Relaxed structures from a DFT study of these cases:
- tricarbonyl(trimethylenemethane)ruthenium adsorbed on a full inhibitor layer of acetylacetone (enol) (bound by Hacac + OH* → C5H7O2* + H2O; 2.8 per nm²) on Cu2O(100) with 5.6 bridging OH per nm² (a model of copper's native oxide)
- the reaction [C5H7O2]* + Ru(tmm)(CO)3 → [C5H7O2]Ru(tmm)(CO)2* + CO (Ru(tmm)(CO)3 = tricarbonyl(trimethylenemethane)ruthenium) at a full inhibitor layer of acetylacetone (enol) (bound by Hacac + OH* → C5H7O2* + H2O; 2.8 per nm²) on Cu2O(100) with 5.6 bridging OH per nm² (a model of copper's native oxide)
- the reaction O-H* + Ru(tmm)(CO)3 → O-Ru(CO)3(tmm·H)* (Ru(tmm)(CO)3 = tricarbonyl(trimethylenemethane)ruthenium) at a full inhibitor layer of acetylacetone (enol) (bound by Hacac + OH* → C5H7O2* + H2O; 2.8 per nm²) on Cu2O(100) with 5.6 bridging OH per nm² (a model of copper's native oxide)
- the reaction Ru(tmm)(CO)3 → Ru(tmm)(CO)2* + CO (Ru(tmm)(CO)3 = tricarbonyl(trimethylenemethane)ruthenium) at a full inhibitor layer of acetylacetone (enol) (bound by Hacac + OH* → C5H7O2* + H2O; 2.8 per nm²) on Cu2O(100) with 5.6 bridging OH per nm² (a model of copper's native oxide)
- tricarbonyl(trimethylenemethane)ruthenium adsorbed on a full inhibitor layer of acetylacetone (enol) (bound by Hacac + OH* → C5H7O2* + H2O; 2.8 per nm²), less one molecule per cell, on Cu2O(100) with 5.6 bridging OH per nm² (a model of copper's native oxide)
- the reaction O-H* + Ru(tmm)(CO)3 → O-Ru(CO)3(tmm·H)* (Ru(tmm)(CO)3 = tricarbonyl(trimethylenemethane)ruthenium) at a full inhibitor layer of acetylacetone (enol) (bound by Hacac + OH* → C5H7O2* + H2O; 2.8 per nm²), less one molecule per cell, on Cu2O(100) with 5.6 bridging OH per nm² (a model of copper's native oxide)
- the reaction Ru(tmm)(CO)3 → Ru(tmm)(CO)2* + CO (Ru(tmm)(CO)3 = tricarbonyl(trimethylenemethane)ruthenium) at a full inhibitor layer of acetylacetone (enol) (bound by Hacac + OH* → C5H7O2* + H2O; 2.8 per nm²), less one molecule per cell, on Cu2O(100) with 5.6 bridging OH per nm² (a model of copper's native oxide)
- the reaction [C5H7O2]* + Ru(tmm)(CO)3 → [C5H7O2]Ru(tmm)(CO)2* + CO (Ru(tmm)(CO)3 = tricarbonyl(trimethylenemethane)ruthenium) at a full inhibitor layer of acetylacetone (enol) (bound by Hacac + OH* → C5H7O2* + H2O; 2.8 per nm²), less one molecule per cell, on Cu2O(100) with 5.6 bridging OH per nm² (a model of copper's native oxide)

They can include metastable forms and reference structures, such as a clean host or a free molecule. Learned potentials proposed many of the starting structures, and made any amorphous part.

A slab (C15Cu64H34O43), relaxed in r2SCAN+rVV10 with the first 56 atoms held:
156
Lattice="11.9648 0 0 0 11.9648 0 0 0 27.5" pbc="T T F"
H 2.984 0.804 6.008
H 8.967 0.816 6.012
H 5.975 3.802 6.002
H 11.955 3.81 6.005
H 2.991 6.791 6.003
H 8.97 6.787 6
H 5.982 9.79 6.003
H 11.963 9.783 6.015
O 5.976 2.989 6.521
O 11.957 2.994 6.521
O 2.989 5.976 6.522
O 8.971 5.975 6.521
O 5.98 8.975 6.521
O 11.962 8.967 6.53
O 2.984 11.954 6.526
O 8.966 11.963 6.525
Cu 1.565 0.014 7.71
Cu 4.402 0.014 7.711
Cu 7.549 0.019 7.711
Cu 10.384 0.017 7.71
Cu 1.411 3.013 7.706
Cu 4.558 3.011 7.706
Cu 7.394 3.013 7.707
Cu 10.54 3.014 7.707
Cu 1.57 6.001 7.706
Cu 4.406 5.999 7.708
Cu 7.552 5.999 7.706
Cu 10.388 6.001 7.708
Cu 1.416 8.988 7.714
Cu 4.563 8.997 7.706
Cu 7.397 8.995 7.708
Cu 10.542 8.988 7.713
O 5.975 0.001 8.656
O 2.984 2.989 8.651
O 8.967 2.991 8.653
O 5.98 5.982 8.652
O 11.962 5.983 8.652
O 2.992 8.972 8.655
O 8.968 8.971 8.656
O 11.957 11.963 8.655
Cu 2.983 1.487 9.713
Cu 5.978 1.505 9.71
Cu 8.969 1.488 9.714
Cu 11.959 1.503 9.708
Cu 2.985 4.491 9.708
Cu 5.98 4.481 9.716
Cu 8.97 4.493 9.71
Cu 11.96 4.482 9.714
Cu 2.989 7.469 9.715
Cu 5.978 7.486 9.708
Cu 8.969 7.469 9.718
Cu 11.961 7.485 9.71
Cu 2.986 10.476 9.71
Cu 5.977 10.463 9.717
Cu 8.969 10.476 9.71
Cu 11.958 10.46 9.715
O 3.026 0 10.793
O 6.034 2.991 10.791
O 11.915 2.989 10.786
O 2.978 5.974 10.795
O 8.991 5.976 10.796
O 0.037 8.97 10.786
O 5.911 8.971 10.784
O 8.947 11.963 10.789
Cu 4.516 2.954 11.82
Cu 7.417 8.932 11.823
Cu 10.495 8.915 11.829
Cu 1.434 2.968 11.856
Cu 7.528 2.992 11.869
Cu 10.483 2.996 11.933
Cu 1.528 5.992 11.927
Cu 4.449 6.001 11.895
Cu 7.489 5.988 11.864
Cu 10.489 5.979 11.878
Cu 1.512 8.972 11.882
Cu 4.434 8.976 11.879
Cu 1.521 11.916 11.851
Cu 10.422 11.936 11.875
Cu 4.516 11.954 11.881
Cu 7.512 11.953 11.932
O 2.983 2.921 12.831
O 8.951 8.898 12.818
O 5.975 6.027 12.917
O 11.956 11.891 12.875
O 8.988 2.97 12.983
O 0.015 5.995 12.958
O 2.974 8.985 12.987
O 6.005 11.941 12.977
Cu 3.053 1.394 13.841
Cu 0.033 1.514 13.788
Cu 6.052 4.441 13.836
Cu 3.056 4.506 13.753
Cu 8.966 7.382 13.844
Cu 9.043 10.459 13.763
Cu 6.04 1.574 13.88
Cu 8.963 4.59 13.871
Cu 0.082 7.576 13.912
Cu 5.89 7.576 13.901
Cu 0.077 10.358 13.879
Cu 5.878 10.373 13.922
Cu 3.028 10.601 13.886
Cu 9.012 1.412 14.011
Cu 0.011 4.445 13.996
Cu 2.982 7.409 13.998
O 6.113 3.025 15.02
O 3.098 0.049 15.108
O 0.088 2.876 15.072
O 3.102 5.837 15.069
O 8.975 6.012 15.059
O 0.167 8.993 15.114
O 5.776 8.968 15.118
O 9.078 11.795 15.069
H 7.009 3.019 15.409
H 3.978 0.045 15.508
H 9.864 5.999 15.462
H 4.871 8.944 15.473
H 1.073 8.99 15.474
O 8.722 2.52 15.898
O 11.597 5.558 15.861
O 2.9 8.55 15.934
H 2.762 3.562 16.269
C 3.233 5.632 16.347
H 8.196 9.607 16.313
H 9.961 9.684 16.348
H 11.601 0.642 16.367
H 1.367 0.948 16.39
C 0.156 2.7 16.363
H 4.48 3.915 16.355
C 8.988 11.577 16.354
C 3.499 4.22 16.741
C 0.407 1.294 16.793
C 9.049 10.14 16.753
C 8.721 2.005 17.042
C 11.731 5.084 17.016
C 2.942 8.01 17.075
C 8.856 0.615 17.296
C 0.032 3.718 17.291
C 3.144 6.632 17.305
H 3.466 4.081 17.82
H 9.025 10.016 17.834
H 0.402 1.189 17.877
H 8.663 3.952 17.914
H 0.031 6.992 17.921
H 1.824 9.465 18.146
C 8.514 2.919 18.223
C 11.545 6.032 18.172
H 8.823 0.298 18.331
H 0.133 3.432 18.329
H 10.473 6.203 18.309
H 3.225 6.31 18.334
C 2.766 8.923 18.26
H 3.561 9.673 18.252
H 7.49 2.805 18.591
H 9.186 2.669 19.046
H 11.958 5.651 19.106
H 2.773 8.397 19.213

A slab (C22Cu64H40O46Ru), relaxed in r2SCAN+rVV10 with the first 56 atoms held:
173
Lattice="11.9648 0 0 0 11.9648 0 0 0 30" pbc="T T F"
H 2.984 0.804 6.008
H 8.967 0.816 6.012
H 5.975 3.802 6.002
H 11.955 3.81 6.005
H 2.991 6.791 6.003
H 8.97 6.787 6
H 5.982 9.79 6.003
H 11.963 9.783 6.015
O 5.976 2.989 6.521
O 11.957 2.994 6.521
O 2.989 5.976 6.522
O 8.971 5.975 6.521
O 5.98 8.975 6.521
O 11.962 8.967 6.53
O 2.984 11.954 6.526
O 8.966 11.963 6.525
Cu 1.565 0.014 7.71
Cu 4.402 0.014 7.711
Cu 7.549 0.019 7.712
Cu 10.384 0.017 7.71
Cu 1.411 3.013 7.706
Cu 4.558 3.011 7.706
Cu 7.394 3.013 7.707
Cu 10.54 3.014 7.707
Cu 1.57 6.001 7.707
Cu 4.406 5.999 7.709
Cu 7.552 5.999 7.706
Cu 10.388 6.001 7.708
Cu 1.416 8.988 7.714
Cu 4.563 8.997 7.707
Cu 7.397 8.995 7.708
Cu 10.542 8.988 7.713
O 5.975 0.001 8.656
O 2.984 2.989 8.651
O 8.967 2.991 8.653
O 5.98 5.982 8.652
O 11.962 5.983 8.652
O 2.992 8.972 8.655
O 8.968 8.971 8.656
O 11.957 11.963 8.655
Cu 2.983 1.487 9.713
Cu 5.978 1.505 9.71
Cu 8.969 1.488 9.714
Cu 11.959 1.503 9.708
Cu 2.985 4.491 9.708
Cu 5.98 4.481 9.716
Cu 8.97 4.493 9.71
Cu 11.96 4.482 9.714
Cu 2.989 7.469 9.715
Cu 5.978 7.486 9.708
Cu 8.969 7.469 9.718
Cu 11.961 7.485 9.71
Cu 2.986 10.476 9.71
Cu 5.977 10.463 9.717
Cu 8.969 10.476 9.71
Cu 11.958 10.46 9.715
O 5.979 2.991 10.776
O 11.915 2.991 10.782
O 2.979 5.975 10.799
O 8.981 5.979 10.801
O 6.061 8.97 10.796
O 11.901 8.969 10.793
O 3.064 11.963 10.779
O 8.914 11.959 10.793
Cu 7.465 2.903 11.842
Cu 4.463 2.986 11.803
Cu 1.488 8.9 11.79
Cu 4.536 8.922 11.825
Cu 1.519 11.95 11.77
Cu 10.388 0.01 11.878
Cu 10.46 2.933 11.892
Cu 1.422 3.019 11.863
Cu 1.512 5.942 11.916
Cu 10.471 5.924 11.878
Cu 4.465 6.038 11.888
Cu 7.486 6.002 11.868
Cu 10.446 8.946 11.93
Cu 4.545 11.859 11.875
Cu 7.504 8.989 11.952
Cu 7.497 11.903 11.955
O 0.001 0.046 12.804
O 2.959 3.012 12.849
O 3.007 8.842 12.83
O 8.947 2.788 12.901
O 5.988 6.059 12.927
O 11.956 5.874 12.953
O 6.002 11.808 13.007
O 8.987 9.01 13.063
Cu 2.968 1.406 13.72
Cu 5.932 4.408 13.746
Cu 0.112 10.425 13.71
Cu 2.95 10.472 13.681
Cu 5.873 1.477 13.821
Cu 0.141 1.56 13.828
Cu 8.873 4.4 13.776
Cu 3.196 4.581 13.772
Cu 0.1 7.499 13.8
Cu 9.114 1.313 14.019
Cu 3.103 7.401 14.014
Cu 8.801 7.434 14.012
Cu 6.028 7.575 13.981
Cu 6.138 10.273 14.017
Cu 11.961 4.378 14.057
Cu 9.261 10.54 14.057
O 2.911 11.915 14.846
O 5.845 2.965 14.9
O 8.882 5.826 14.935
O 0.228 9.003 14.857
O 3.305 5.872 15.126
O 0.189 2.85 15.176
O 6.038 8.912 15.203
H 1.125 8.993 15.253
H 3.745 11.9 15.33
O 9.434 11.915 15.319
H 6.711 2.943 15.362
H 9.763 5.8 15.368
O 8.339 2.476 15.757
O 11.373 5.43 15.933
O 2.632 8.478 15.896
C 8.901 8.213 16.093
H 2.782 3.572 16.235
H 5.43 11.492 16.166
H 0.634 0.608 16.31
C 3.177 5.637 16.399
O 10.028 8.125 16.351
H 4.225 10.195 16.426
H 11.256 10.444 16.385
C 9.894 0.127 16.531
C 0.426 2.731 16.453
H 4.46 3.951 16.511
H 2.109 1.461 16.653
O 6.303 5.472 16.704
C 6.591 6.58 16.689
C 3.445 4.229 16.804
C 1.039 1.443 16.885
C 8.892 2.386 16.882
Ru 7.091 8.397 16.941
C 4.913 10.885 16.916
C 2.452 7.936 17.017
C 11.665 5.03 17.088
C 10.65 10.959 17.135
H 7.518 11.385 17.123
C 9.67 1.27 17.274
H 8.816 4.46 17.313
C 2.799 6.599 17.321
C 0.202 3.738 17.371
H 9.94 10.225 17.521
H 4.34 11.56 17.564
C 8.69 3.518 17.849
H 0.765 8.973 17.765
C 5.894 10.167 17.778
C 7.241 10.563 17.772
H 3.29 4.065 17.869
H 11.652 6.983 17.942
H 0.91 1.271 17.952
H 11.269 11.296 17.965
C 1.796 8.782 18.079
H 2.293 9.753 18.13
H 7.657 3.495 18.207
C 11.432 5.963 18.245
H 10.121 1.3 18.257
H 2.682 6.269 18.344
H 4.477 8.631 18.254
H 0.449 3.512 18.4
C 5.484 8.983 18.432
H 10.373 5.932 18.517
C 8 7.923 18.483
H 7.869 10.426 18.644
H 9.364 3.47 18.703
H 0.049 5.689 19.124
H 1.787 8.313 19.062
O 8.58 7.626 19.433
H 5.893 8.716 19.399

A slab (C22Cu64H40O46Ru), relaxed in r2SCAN+rVV10 with the first 56 atoms held:
173
Lattice="11.9648 0 0 0 11.9648 0 0 0 30" pbc="T T F"
H 2.984 0.804 6.008
H 8.967 0.816 6.012
H 5.975 3.802 6.002
H 11.955 3.81 6.005
H 2.991 6.791 6.003
H 8.97 6.787 6
H 5.982 9.79 6.003
H 11.963 9.783 6.015
O 5.976 2.989 6.521
O 11.957 2.994 6.521
O 2.989 5.976 6.522
O 8.971 5.975 6.521
O 5.98 8.975 6.521
O 11.962 8.967 6.53
O 2.984 11.954 6.526
O 8.966 11.963 6.525
Cu 1.565 0.014 7.71
Cu 4.402 0.014 7.711
Cu 7.549 0.019 7.712
Cu 10.384 0.017 7.71
Cu 1.411 3.013 7.706
Cu 4.558 3.011 7.706
Cu 7.394 3.013 7.707
Cu 10.54 3.014 7.707
Cu 1.57 6.001 7.707
Cu 4.406 5.999 7.709
Cu 7.552 5.999 7.706
Cu 10.388 6.001 7.708
Cu 1.416 8.988 7.714
Cu 4.563 8.997 7.707
Cu 7.397 8.995 7.708
Cu 10.542 8.988 7.713
O 5.975 0.001 8.656
O 2.984 2.989 8.651
O 8.967 2.991 8.653
O 5.98 5.982 8.652
O 11.962 5.983 8.652
O 2.992 8.972 8.655
O 8.968 8.971 8.656
O 11.957 11.963 8.655
Cu 2.983 1.487 9.713
Cu 5.978 1.505 9.71
Cu 8.969 1.488 9.714
Cu 11.959 1.503 9.708
Cu 2.985 4.491 9.708
Cu 5.98 4.481 9.716
Cu 8.97 4.493 9.71
Cu 11.96 4.482 9.714
Cu 2.989 7.469 9.715
Cu 5.978 7.486 9.708
Cu 8.969 7.469 9.718
Cu 11.961 7.485 9.71
Cu 2.986 10.476 9.71
Cu 5.977 10.463 9.717
Cu 8.969 10.476 9.71
Cu 11.958 10.46 9.715
O 5.979 2.991 10.777
O 11.906 2.991 10.781
O 2.986 5.975 10.801
O 8.972 5.978 10.799
O 6.033 8.97 10.798
O 11.927 8.969 10.789
O 3.071 11.963 10.781
O 8.904 11.96 10.793
Cu 7.465 2.913 11.844
Cu 4.457 2.986 11.793
Cu 1.498 8.908 11.808
Cu 4.516 8.929 11.837
Cu 1.529 11.951 11.775
Cu 10.382 0.012 11.872
Cu 10.453 2.937 11.894
Cu 1.418 3.015 11.854
Cu 1.518 5.944 11.918
Cu 10.465 5.93 11.879
Cu 7.476 6.025 11.871
Cu 4.464 6.063 11.904
Cu 7.494 8.992 11.927
Cu 10.456 8.963 11.897
Cu 4.548 11.843 11.883
Cu 7.497 11.895 11.968
O 11.963 0.046 12.793
O 2.953 3.009 12.841
O 8.943 2.793 12.909
O 11.959 5.877 12.95
O 5.986 6.11 12.947
O 3.001 8.859 12.866
O 8.991 9.022 13.013
O 6.002 11.777 13.022
Cu 2.981 1.407 13.722
Cu 5.914 4.434 13.716
Cu 0.078 10.434 13.715
Cu 2.957 10.489 13.716
Cu 5.872 1.462 13.804
Cu 0.126 1.559 13.815
Cu 8.892 4.408 13.783
Cu 3.194 4.584 13.756
Cu 0.041 7.509 13.793
Cu 8.89 7.393 13.869
Cu 9.038 1.299 14.013
Cu 3.081 7.398 14.023
Cu 6.058 7.601 14.038
Cu 11.929 4.384 14.058
Cu 6.188 10.27 14.068
Cu 9.184 10.523 14.064
O 5.815 2.972 14.848
O 8.916 5.861 14.909
O 0.149 9.01 14.863
O 2.981 11.936 14.878
O 3.284 5.864 15.126
O 0.149 2.847 15.166
H 6.671 2.96 15.329
O 6.078 8.929 15.277
H 1.044 8.989 15.265
H 3.852 11.929 15.294
O 9.32 11.901 15.329
H 9.789 5.832 15.354
O 8.289 2.5 15.747
O 2.561 8.46 15.897
O 11.384 5.433 15.968
H 2.736 3.555 16.232
H 0.528 0.577 16.283
C 8.873 8.204 16.324
H 5.484 11.453 16.27
C 0.38 2.701 16.442
C 3.132 5.62 16.394
H 11.117 10.404 16.389
C 9.795 0.12 16.533
H 4.416 3.932 16.495
O 10.007 8.075 16.462
H 4.221 10.2 16.46
H 2.035 1.385 16.578
O 6.289 5.427 16.586
C 6.559 6.536 16.641
C 0.974 1.398 16.848
C 3.404 4.212 16.796
C 8.831 2.399 16.875
C 2.373 7.91 17.012
Ru 7.056 8.34 17.037
C 4.914 10.855 16.989
C 11.648 4.999 17.116
C 10.549 10.954 17.144
C 9.585 1.27 17.273
H 8.805 4.475 17.304
C 2.729 6.574 17.314
C 0.162 3.693 17.377
H 7.513 11.301 17.379
H 9.838 10.254 17.586
H 4.339 11.543 17.621
H 0.672 8.933 17.749
C 8.648 3.537 17.84
H 0.874 1.221 17.918
H 3.254 4.046 17.861
C 5.828 10.088 17.881
H 11.207 11.304 17.938
H 11.64 6.929 18.025
C 7.182 10.456 17.972
C 1.702 8.749 18.071
H 2.193 9.722 18.127
H 7.611 3.541 18.187
H 4.366 8.556 18.207
H 10.04 1.296 18.254
C 11.409 5.903 18.297
H 2.599 6.238 18.334
H 0.394 3.442 18.404
C 5.364 8.886 18.459
H 10.348 5.87 18.56
C 7.853 7.761 18.611
H 9.312 3.473 18.701
H 7.75 10.272 18.876
H 1.689 8.278 19.054
H 0.017 5.601 19.173
H 5.717 8.568 19.432
O 8.365 7.394 19.574

A slab (C15Cu64H34O43), relaxed in r2SCAN+rVV10 with the first 56 atoms held:
156
Lattice="11.9648 0 0 0 11.9648 0 0 0 27.5" pbc="T T F"
H 2.984 0.804 6.008
H 8.967 0.816 6.012
H 5.975 3.802 6.002
H 11.955 3.81 6.005
H 2.991 6.791 6.003
H 8.97 6.787 6
H 5.982 9.79 6.003
H 11.963 9.783 6.015
O 5.976 2.989 6.521
O 11.957 2.994 6.521
O 2.989 5.976 6.522
O 8.971 5.975 6.521
O 5.98 8.975 6.521
O 11.962 8.967 6.53
O 2.984 11.954 6.526
O 8.966 11.963 6.525
Cu 1.565 0.014 7.71
Cu 4.402 0.014 7.711
Cu 7.549 0.019 7.711
Cu 10.384 0.017 7.71
Cu 1.411 3.013 7.706
Cu 4.558 3.011 7.706
Cu 7.394 3.013 7.707
Cu 10.54 3.014 7.707
Cu 1.57 6.001 7.706
Cu 4.406 5.999 7.708
Cu 7.552 5.999 7.706
Cu 10.388 6.001 7.708
Cu 1.416 8.988 7.714
Cu 4.563 8.997 7.706
Cu 7.397 8.995 7.708
Cu 10.542 8.988 7.713
O 5.975 0.001 8.656
O 2.984 2.989 8.651
O 8.967 2.991 8.653
O 5.98 5.982 8.652
O 11.962 5.983 8.652
O 2.992 8.972 8.655
O 8.968 8.971 8.656
O 11.957 11.963 8.655
Cu 2.983 1.487 9.713
Cu 5.978 1.505 9.71
Cu 8.969 1.488 9.714
Cu 11.959 1.503 9.708
Cu 2.985 4.491 9.708
Cu 5.98 4.481 9.716
Cu 8.97 4.493 9.71
Cu 11.96 4.482 9.714
Cu 2.989 7.469 9.715
Cu 5.978 7.486 9.708
Cu 8.969 7.469 9.718
Cu 11.961 7.485 9.71
Cu 2.986 10.476 9.71
Cu 5.977 10.463 9.717
Cu 8.969 10.476 9.71
Cu 11.958 10.46 9.715
O 3.03 0 10.793
O 6.034 2.992 10.791
O 11.917 2.99 10.786
O 2.973 5.974 10.796
O 8.994 5.977 10.795
O 0.032 8.97 10.785
O 5.914 8.971 10.784
O 8.944 11.963 10.789
Cu 4.517 2.955 11.82
Cu 7.418 8.934 11.825
Cu 10.492 8.915 11.83
Cu 1.525 11.915 11.846
Cu 1.434 2.968 11.858
Cu 7.529 2.99 11.869
Cu 10.484 2.995 11.934
Cu 1.524 5.986 11.929
Cu 4.445 6.001 11.895
Cu 7.491 5.986 11.863
Cu 10.491 5.977 11.879
Cu 1.511 8.969 11.877
Cu 4.435 8.974 11.875
Cu 10.419 11.937 11.873
Cu 4.521 11.951 11.88
Cu 7.512 11.954 11.934
O 2.984 2.919 12.833
O 8.949 8.902 12.823
O 5.975 6.026 12.912
O 11.958 11.889 12.866
O 8.988 2.971 12.982
O 0.013 5.986 12.965
O 2.973 8.983 12.981
O 6.007 11.941 12.98
Cu 3.057 4.507 13.748
Cu 3.054 1.39 13.838
Cu 0.055 1.512 13.777
Cu 6.039 4.442 13.834
Cu 8.96 7.383 13.844
Cu 9.061 10.464 13.763
Cu 6.026 1.575 13.881
Cu 8.963 4.588 13.872
Cu 0.088 7.57 13.909
Cu 5.894 7.575 13.897
Cu 0.081 10.355 13.869
Cu 5.878 10.371 13.923
Cu 3.026 10.597 13.882
Cu 9.026 1.416 14.015
Cu 0.012 4.438 14.009
Cu 2.978 7.411 13.996
O 6.094 3.027 15.02
O 3.094 0.043 15.106
O 0.107 2.862 15.074
O 3.087 5.839 15.067
O 8.978 6.012 15.058
O 0.173 8.992 15.106
O 5.778 8.965 15.117
O 9.097 11.797 15.071
H 6.99 3.02 15.409
H 3.971 0.036 15.511
H 9.87 5.998 15.455
H 4.872 8.94 15.469
H 1.076 8.989 15.469
O 8.694 2.516 15.889
O 11.579 5.53 15.876
O 2.917 8.553 15.93
H 11.602 0.609 16.337
H 2.706 3.568 16.266
C 3.202 5.632 16.346
H 8.224 9.606 16.317
H 1.363 0.929 16.393
C 0.138 2.67 16.364
H 4.428 3.901 16.357
H 9.988 9.695 16.353
C 9.002 11.581 16.357
C 3.45 4.216 16.74
C 0.394 1.262 16.784
C 9.073 10.145 16.757
C 8.699 2.006 17.035
C 11.661 5.04 17.029
C 2.947 8.014 17.072
C 8.856 0.62 17.295
C 11.936 3.676 17.299
C 3.117 6.632 17.303
H 3.413 4.077 17.819
H 9.049 10.021 17.838
H 0.369 1.145 17.866
H 8.636 3.954 17.903
H 10.411 6.384 18.101
H 0.147 6.819 18.096
H 1.948 9.585 18.101
C 8.469 2.923 18.21
C 11.423 5.977 18.185
H 8.824 0.307 18.331
H 0.033 3.377 18.337
H 3.186 6.31 18.333
C 2.811 8.935 18.256
H 3.691 9.582 18.299
H 7.433 2.822 18.547
H 9.114 2.668 19.053
H 11.541 5.501 19.157
H 2.712 8.405 19.202

A slab (C15Cu64H34O43), relaxed in r2SCAN+rVV10 with the first 56 atoms held:
156
Lattice="11.9648 0 0 0 11.9648 0 0 0 27.5" pbc="T T F"
H 2.984 0.804 6.008
H 8.967 0.816 6.012
H 5.975 3.802 6.002
H 11.955 3.81 6.005
H 2.991 6.791 6.003
H 8.97 6.787 6
H 5.982 9.79 6.003
H 11.963 9.783 6.015
O 5.976 2.989 6.521
O 11.957 2.994 6.521
O 2.989 5.976 6.522
O 8.971 5.975 6.521
O 5.98 8.975 6.521
O 11.962 8.967 6.53
O 2.984 11.954 6.526
O 8.966 11.963 6.525
Cu 1.565 0.014 7.71
Cu 4.402 0.014 7.711
Cu 7.549 0.019 7.711
Cu 10.384 0.017 7.71
Cu 1.411 3.013 7.706
Cu 4.558 3.011 7.706
Cu 7.394 3.013 7.707
Cu 10.54 3.014 7.707
Cu 1.57 6.001 7.706
Cu 4.406 5.999 7.708
Cu 7.552 5.999 7.706
Cu 10.388 6.001 7.708
Cu 1.416 8.988 7.714
Cu 4.563 8.997 7.706
Cu 7.397 8.995 7.708
Cu 10.542 8.988 7.713
O 5.975 0.001 8.656
O 2.984 2.989 8.651
O 8.967 2.991 8.653
O 5.98 5.982 8.652
O 11.962 5.983 8.652
O 2.992 8.972 8.655
O 8.968 8.971 8.656
O 11.957 11.963 8.655
Cu 2.983 1.487 9.713
Cu 5.978 1.505 9.71
Cu 8.969 1.488 9.714
Cu 11.959 1.503 9.708
Cu 2.985 4.491 9.708
Cu 5.98 4.481 9.716
Cu 8.97 4.493 9.71
Cu 11.96 4.482 9.714
Cu 2.989 7.469 9.715
Cu 5.978 7.486 9.708
Cu 8.969 7.469 9.718
Cu 11.961 7.485 9.71
Cu 2.986 10.476 9.71
Cu 5.977 10.463 9.717
Cu 8.969 10.476 9.71
Cu 11.958 10.46 9.715
O 3.019 0 10.793
O 6.039 2.991 10.791
O 11.919 2.989 10.786
O 2.972 5.974 10.795
O 8.977 5.976 10.795
O 0.044 8.97 10.786
O 5.912 8.971 10.784
O 8.956 11.963 10.789
Cu 4.523 2.962 11.824
Cu 7.418 8.936 11.823
Cu 10.5 8.916 11.827
Cu 1.435 2.967 11.862
Cu 7.534 2.988 11.868
Cu 10.486 2.991 11.931
Cu 1.517 5.99 11.919
Cu 4.429 5.997 11.913
Cu 7.474 5.987 11.866
Cu 10.476 5.977 11.874
Cu 1.517 8.965 11.886
Cu 4.435 8.976 11.876
Cu 1.519 11.915 11.855
Cu 10.429 11.929 11.878
Cu 4.511 11.96 11.875
Cu 7.517 11.961 11.925
O 2.989 2.926 12.833
O 8.954 8.901 12.814
O 0.004 5.995 12.95
O 5.962 6.023 12.923
O 11.959 11.878 12.884
O 8.993 2.963 12.985
O 2.98 8.976 12.991
O 6.005 11.958 12.963
Cu 3.043 1.396 13.837
Cu 0.028 1.51 13.784
Cu 6.061 4.44 13.842
Cu 2.965 4.514 13.752
Cu 8.958 7.383 13.836
Cu 9.061 10.463 13.756
Cu 6.05 1.582 13.878
Cu 8.964 4.584 13.867
Cu 0.08 7.57 13.912
Cu 5.892 7.576 13.9
Cu 0.086 10.344 13.889
Cu 5.89 10.387 13.902
Cu 3.023 10.592 13.888
Cu 9.021 1.41 14.021
Cu 0.016 4.445 13.989
Cu 2.982 7.402 14
O 6.136 3.025 15.025
O 8.968 6.011 15.049
O 3.075 0.047 15.101
O 0.068 2.874 15.065
O 2.977 5.833 15.085
O 0.165 8.978 15.122
O 5.78 8.985 15.101
O 9.098 11.788 15.073
H 7.038 3.02 15.403
H 4.865 8.98 15.429
H 3.946 0.047 15.52
H 9.857 5.996 15.453
H 1.06 8.957 15.505
O 11.588 5.555 15.845
O 8.728 2.503 15.908
O 2.934 8.543 15.938
H 2.732 3.571 16.307
H 4.463 3.882 16.267
C 3.254 5.629 16.34
H 8.17 9.591 16.291
H 9.935 9.665 16.343
H 11.54 0.65 16.365
H 1.31 0.93 16.386
C 0.123 2.698 16.357
C 8.966 11.559 16.352
C 3.519 4.211 16.718
C 9.02 10.12 16.742
C 0.355 1.289 16.79
C 8.661 1.978 17.048
C 11.733 5.088 17.002
C 3.22 8.027 17.054
C 8.793 0.589 17.298
C 0.007 3.719 17.283
C 3.339 6.639 17.287
H 3.567 4.078 17.798
H 8.985 9.989 17.822
H 0.347 1.186 17.874
H 0.41 6.842 18.007
H 4.478 9.444 18.006
H 7.337 3.235 18.131
H 9.006 3.783 18.119
C 11.624 6.061 18.147
H 10.646 6.548 18.105
C 8.375 2.897 18.206
C 3.506 8.975 18.189
H 2.761 9.771 18.193
H 8.718 0.261 18.326
H 0.103 3.434 18.322
H 3.587 6.327 18.291
H 11.757 5.594 19.122
H 8.521 2.422 19.175
H 3.538 8.481 19.16
